Relaxed structures: In0.1875Ga0.8125Sb/Al0.9375Ga0.0625As0.4375Sb0.5625 on GaSb(001)

Each layer is strained to the substrate's lattice, and an alloy is one quasirandom cell.

Bulk Al0.9375Ga0.0625As0.4375Sb0.5625, strained in its (001) plane (15 Al, 7 As, 1 Ga and 9 Sb atoms), relaxed in r2SCAN+rVV10:
32
Lattice="8.6394 0 0 0 8.6394 0 0 0 11.5371" pbc="T T T"
Al 0.019 4.317 0.54
Al 4.302 4.185 0.638
Al 0.003 0.016 0.712
Al 4.317 0.11 0.808
As 2.127 0.044 2.086
As 6.513 0.043 2.087
Sb 2.126 4.289 2.121
Sb 6.513 4.293 2.117
Al 2.152 6.605 3.458
Al 6.486 6.621 3.487
Al 2.044 2.047 3.57
Al 6.599 2.032 3.594
As 0.021 2.092 5.015
Sb 4.303 2.108 5.015
Sb 0.017 6.526 5.025
Sb 4.301 6.545 5.017
Al 0.008 4.19 6.377
Al 0.102 0.11 6.522
Al 4.317 4.323 6.49
Al 4.2 0.01 6.637
As 2.114 0.039 8.007
Sb 6.508 0.031 7.979
Sb 2.124 4.295 7.993
Sb 6.52 4.281 7.989
Ga 2.053 6.586 9.39
Al 2.145 2.05 9.49
Al 6.612 6.499 9.466
Al 6.485 2.13 9.569
As 4.3 2.095 10.839
Sb 4.305 6.515 10.847
As 0.014 2.115 10.85
As 0.025 6.532 10.861

A superlattice of the two layers (23 Al, 10 As, 21 Ga, 4 In and 38 Sb atoms), relaxed in r2SCAN:
96
Lattice="8.6394 0 0 0 8.6394 0 0 0 36.1089" pbc="T T T"
Ga 8.636 4.233 0.734
Ga 4.324 0.008 0.845
In 8.631 0.084 0.83
Ga 4.32 4.315 0.751
Sb 2.173 4.299 2.295
Sb 6.464 4.299 2.3
Sb 2.256 0.01 2.436
Sb 6.379 0.01 2.449
Ga 2.221 2.19 3.907
Ga 6.416 2.191 3.913
Ga 2.196 6.443 3.878
Ga 6.443 6.441 3.884
Sb 0 2.169 5.324
Sb 0.001 6.467 5.328
Sb 4.317 2.18 5.529
Sb 4.318 6.456 5.489
In -0.001 0 7.051
In 0 4.316 7.068
Ga 4.318 4.327 7.055
Ga 4.319 8.63 7.051
Sb 2.265 4.321 8.677
Sb 6.373 4.321 8.677
Sb 2.249 8.636 8.698
Sb 6.389 8.636 8.698
Ga 2.215 2.177 10.211
Ga 6.422 2.177 10.212
Ga 2.214 6.46 10.212
Ga 6.423 6.461 10.214
Sb 0 2.249 11.662
Sb 0 6.386 11.656
Sb 4.317 2.168 11.818
Sb 4.318 6.471 11.816
Ga 0 4.323 13.304
In 0.003 8.633 13.281
Ga 4.316 8.638 13.326
Ga 4.319 4.321 13.362
Sb 2.15 4.325 14.884
Sb 6.489 4.325 14.88
Sb 2.239 8.633 14.921
Sb 6.4 8.633 14.908
Ga 2.172 2.156 16.419
Ga 6.467 2.151 16.406
Ga 2.184 6.483 16.443
Ga 6.456 6.488 16.431
Sb 8.633 2.122 17.925
Sb 8.634 6.524 17.935
Sb 4.327 2.144 17.957
Sb 4.327 6.496 18.01
Al 8.623 4.32 19.392
Al 4.336 4.294 19.478
Al 4.324 0.027 19.585
Al 8.638 0.006 19.553
As 2.143 0.026 20.903
As 6.501 0.027 20.919
Sb 2.131 4.302 20.933
Sb 6.51 4.305 20.996
Al 2.149 6.6 22.298
Al 2.066 2.047 22.378
Al 6.582 2.022 22.426
Al 6.493 6.628 22.351
As 0.029 2.087 23.82
Sb 4.301 2.105 23.855
Sb 0.024 6.526 23.873
Sb 4.297 6.544 23.859
Al 0.011 4.178 25.205
Al 0.106 0.117 25.347
Al 4.319 4.322 25.327
Al 4.197 0.009 25.473
As 2.111 0.044 26.832
Sb 6.513 0.034 26.806
Sb 2.124 4.292 26.825
Sb 6.525 4.279 26.822
Ga 2.051 6.594 28.214
Al 2.144 2.046 28.317
Al 6.617 6.503 28.296
Al 6.49 2.127 28.402
As 0.021 2.112 29.684
As 4.296 2.081 29.66
As 0.031 6.537 29.692
Sb 4.302 6.525 29.67
Al 0.032 4.318 30.904
Al 4.288 4.18 30.967
Al 0.007 0.018 31.091
Al 4.314 0.111 31.189
Sb 6.496 4.295 32.423
As 2.121 0.052 32.485
As 6.518 0.05 32.47
Sb 2.143 4.292 32.487
Al 2.165 6.599 33.841
Al 6.473 6.589 33.817
Al 6.598 2.079 33.939
Al 2.038 2.067 33.966
Sb 8.632 6.433 35.341
Sb 4.324 2.12 35.38
As 8.631 2.208 35.369
Sb 4.325 6.527 35.386
